Relaxed structures: Fm-3m LiI(100) on Pnma SrCaSn(001)

7 cells of LiI(100) on 3 of SrCaSn(001), with [01-3] along [1-10]; the film is strained by +4.5% and −0.5% in the plane and −1.1% along its normal. The learned potential PET-MAD placed the film on the substrate, for up to three pairs of terminations. DFT then relaxed up to 6 Å on each side of the interface, with the rest of the substrate held and the rest of the film rigid, and the same atoms of each slab alone.

The interface (30 Ca, 49 I, 49 Li, 30 Sn and 30 Sr atoms), relaxed in r2SCAN+rVV10:
188
Lattice="5.1412 8.4172 0 -10.2823 8.4172 0 0 0 57.6" pbc="T T F"
Sr -1.285 3.979 7.098
Sr -6.426 12.396 7.098
Sr -1.285 12.396 7.098
Sn -8.996 10.487 7.828
Sn -3.855 10.487 7.828
Sn 1.286 10.487 7.828
Ca -3.862 7.352 7.928
Ca 1.279 7.352 7.928
Ca -3.862 15.769 7.928
Ca -1.285 1.185 9.393
Ca -6.427 9.602 9.393
Ca -1.285 9.602 9.393
Sn -6.43 6.388 9.663
Sn -1.289 6.388 9.663
Sn 3.852 6.388 9.663
Sr -3.856 4.063 10.481
Sr 1.285 4.063 10.481
Sr -3.856 12.48 10.481
Sr -8.996 8.272 11.734
Sr -3.855 8.272 11.734
Sr 1.287 8.272 11.734
Sn -1.285 2.221 12.461
Sn -6.426 10.638 12.461
Sn -1.285 10.638 12.461
Ca -6.426 5.463 12.834
Ca -1.285 5.463 12.834
Ca -6.426 13.88 12.834
Ca 1.285 2.954 14.194
Ca -3.856 11.371 14.194
Ca 1.285 11.371 14.194
Sn -3.856 6.196 14.567
Sn 1.285 6.196 14.567
Sn -3.856 14.613 14.567
Sr -6.426 8.599 15.265
Sr -1.285 8.599 15.265
Sr 3.856 8.599 15.265
Sr -1.285 4.39 16.566
Sr -6.426 12.807 16.566
Sr -1.285 12.807 16.566
Sn -8.997 10.405 17.264
Sn -3.856 10.405 17.264
Sn 1.285 10.405 17.264
Ca -3.856 7.162 17.637
Ca 1.285 7.162 17.637
Ca -3.856 15.58 17.637
Ca -1.285 1.255 18.997
Ca -6.426 9.672 18.997
Ca -1.285 9.672 18.997
Sn -6.426 6.43 19.37
Sn -1.285 6.43 19.37
Sn 3.856 6.43 19.37
Sr -3.856 4.027 20.069
Sr 1.285 4.027 20.069
Sr -3.856 12.444 20.069
Sr -8.997 8.235 21.369
Sr -3.856 8.235 21.369
Sr 1.285 8.235 21.369
Sn -1.285 2.221 22.068
Sn -6.426 10.638 22.068
Sn -1.285 10.638 22.068
Ca -6.426 5.463 22.44
Ca -1.285 5.463 22.44
Ca -6.426 13.88 22.44
Ca 1.285 2.954 23.801
Ca -3.856 11.371 23.801
Ca 1.285 11.371 23.801
Sn -3.856 6.196 24.173
Sn 1.285 6.196 24.173
Sn -3.856 14.613 24.173
Sr -6.43 8.564 24.867
Sr -1.278 8.573 24.901
Sr 3.856 8.575 24.859
Sr -1.286 4.353 26.131
Sr -6.448 12.762 26.138
Sr -1.255 12.763 26.171
Sn -8.992 10.409 26.906
Sn 1.302 10.46 26.941
Sn -3.848 10.438 26.969
Ca 1.294 7.22 27.234
Ca -3.861 15.629 27.231
Ca -3.849 7.227 27.255
Ca -1.283 1.11 28.614
Ca -6.44 9.511 28.643
Sn -1.261 6.363 28.749
Ca -1.224 9.546 28.693
Sn -6.424 6.315 28.826
Sn 3.825 6.306 28.799
Sr -3.86 12.776 29.503
Sr 1.269 4.216 29.58
Sr -3.735 4.412 29.695
Li -0.238 7.035 31.13
Li 3.371 7.236 31.289
Li -6.835 7.196 31.401
I -1.349 2.522 31.493
I -6.907 10.315 31.787
I -0.284 9.667 31.944
I 1.569 5.564 32.742
I -4.367 6.282 32.735
I -3.298 11.995 32.734
Li -3.026 9.123 32.813
I -4.652 15.695 32.841
Li 0.81 1.565 32.861
Li -6.011 13.047 32.918
Li -0.568 12.277 33.106
I 0.853 2.118 35.6
I -3.548 9.248 35.644
Li 1.535 5.361 35.688
I -1.36 5.696 35.729
Li -4.267 6.314 35.666
I 2.35 8.218 35.735
I 0.08 11.664 35.704
I -5.876 12.823 35.749
Li -4.975 15.96 35.676
I -7.196 6.889 35.815
Li -2.952 12.447 35.785
Li -2.074 2.721 35.857
Li -0.507 8.568 35.889
Li -6.533 9.779 35.873
Li 0.839 2.092 38.678
I -2.099 2.694 38.678
I 1.573 5.098 38.678
Li -1.365 5.7 38.678
I -4.302 6.301 38.678
Li -7.24 6.902 38.678
Li 2.308 8.105 38.678
I -0.63 8.706 38.678
Li -3.568 9.307 38.678
I -6.506 9.908 38.678
Li 0.104 11.712 38.678
I -2.834 12.313 38.678
Li -5.771 12.914 38.678
I -5.037 15.921 38.678
I 0.839 2.092 41.63
Li -2.099 2.694 41.63
Li 1.573 5.098 41.63
I -1.365 5.7 41.63
Li -4.302 6.301 41.63
I -7.24 6.902 41.63
I 2.308 8.105 41.63
Li -0.63 8.706 41.63
I -3.568 9.307 41.63
Li -6.506 9.908 41.63
I 0.104 11.712 41.63
Li -2.834 12.313 41.63
I -5.771 12.914 41.63
Li -5.037 15.921 41.63
Li 0.839 2.092 44.583
I -2.099 2.694 44.583
I 1.573 5.098 44.583
Li -1.365 5.7 44.583
I -4.302 6.301 44.583
Li -7.24 6.902 44.583
Li 2.308 8.105 44.583
I -0.63 8.706 44.583
Li -3.568 9.307 44.583
I -6.506 9.908 44.583
Li 0.104 11.712 44.583
I -2.834 12.313 44.583
Li -5.771 12.914 44.583
I -5.037 15.921 44.583
I 0.84 2.09 47.468
I -1.363 5.697 47.468
I -7.239 6.9 47.468
I 2.309 8.102 47.468
I -3.566 9.305 47.468
I 0.106 11.71 47.468
I -5.77 12.912 47.468
Li -2.083 2.712 47.587
Li 1.589 5.116 47.587
Li -4.286 6.319 47.587
Li -0.614 8.724 47.587
Li -6.489 9.926 47.587
Li -2.817 12.331 47.587
Li -5.021 15.938 47.587
Li 0.843 2.103 50.246
Li -1.36 5.71 50.246
Li -7.236 6.913 50.246
Li 2.312 8.115 50.246
Li -3.564 9.318 50.246
Li 0.109 11.723 50.246
Li -5.767 12.925 50.246
I -2.096 2.693 50.493
I 1.577 5.098 50.493
I -4.299 6.301 50.493
I -0.627 8.706 50.493
I -6.502 9.908 50.493
I -2.83 12.313 50.493
I -5.034 15.92 50.493

The strained slab of Fm-3m LiI(100) alone (49 I and 49 Li atoms), relaxed in r2SCAN+rVV10:
98
Lattice="5.1412 8.4172 0 -10.2823 8.4172 0 0 0 32" pbc="T T F"
I -2.111 2.681 7.136
I 1.574 5.07 7.138
I -4.302 6.303 7.139
I -0.631 8.675 7.133
I -6.49 9.913 7.14
I -2.829 12.309 7.136
I -5.033 15.926 7.13
Li 0.848 2.183 7.391
Li -1.299 5.862 7.402
Li -7.199 7.081 7.399
Li 2.36 8.264 7.401
Li -3.486 9.488 7.401
Li 0.162 11.947 7.405
Li -5.771 12.997 7.393
Li -2.09 2.735 10.038
Li 1.579 5.116 10.042
Li -4.289 6.345 10.046
Li -0.605 8.739 10.032
Li -6.488 9.952 10.047
Li -2.823 12.346 10.042
Li -5.026 15.953 10.041
I 0.838 2.074 10.167
I -1.368 5.674 10.168
I -7.237 6.884 10.166
I 2.307 8.077 10.169
I -3.568 9.291 10.169
I 0.099 11.689 10.167
I -5.768 12.905 10.166
Li 0.838 2.084 13.055
I -2.1 2.685 13.055
I 1.572 5.09 13.055
Li -1.365 5.691 13.055
I -4.303 6.293 13.055
Li -7.241 6.894 13.055
Li 2.307 8.096 13.055
I -0.631 8.697 13.055
Li -3.569 9.299 13.055
I -6.507 9.9 13.055
Li 0.103 11.704 13.055
I -2.834 12.305 13.055
Li -5.772 12.906 13.055
I -5.038 15.912 13.055
I 0.838 2.084 16.007
Li -2.1 2.685 16.007
Li 1.572 5.09 16.007
I -1.365 5.691 16.007
Li -4.303 6.293 16.007
I -7.241 6.894 16.007
I 2.307 8.096 16.007
Li -0.631 8.697 16.007
I -3.569 9.299 16.007
Li -6.507 9.9 16.007
I 0.103 11.704 16.007
Li -2.834 12.305 16.007
I -5.772 12.906 16.007
Li -5.038 15.912 16.007
Li 0.838 2.084 18.96
I -2.1 2.685 18.96
I 1.572 5.09 18.96
Li -1.365 5.691 18.96
I -4.303 6.293 18.96
Li -7.241 6.894 18.96
Li 2.307 8.096 18.96
I -0.631 8.697 18.96
Li -3.569 9.299 18.96
I -6.507 9.9 18.96
Li 0.103 11.704 18.96
I -2.834 12.305 18.96
Li -5.772 12.906 18.96
I -5.038 15.912 18.96
I 0.839 2.082 21.845
I -1.364 5.689 21.845
I -7.239 6.891 21.845
I 2.308 8.094 21.845
I -3.567 9.296 21.845
I 0.105 11.701 21.845
I -5.77 12.904 21.845
Li -2.084 2.703 21.964
Li 1.589 5.108 21.964
Li -4.287 6.31 21.964
Li -0.615 8.715 21.964
Li -6.49 9.918 21.964
Li -2.818 12.323 21.964
Li -5.021 15.93 21.964
Li 0.842 2.095 24.623
Li -1.361 5.702 24.623
Li -7.237 6.905 24.623
Li 2.311 8.107 24.623
Li -3.564 9.309 24.623
Li 0.108 11.714 24.623
Li -5.768 12.917 24.623
I -2.097 2.685 24.869
I 1.576 5.09 24.869
I -4.3 6.292 24.869
I -0.628 8.697 24.869
I -6.503 9.9 24.869
I -2.831 12.305 24.869
I -5.034 15.912 24.869
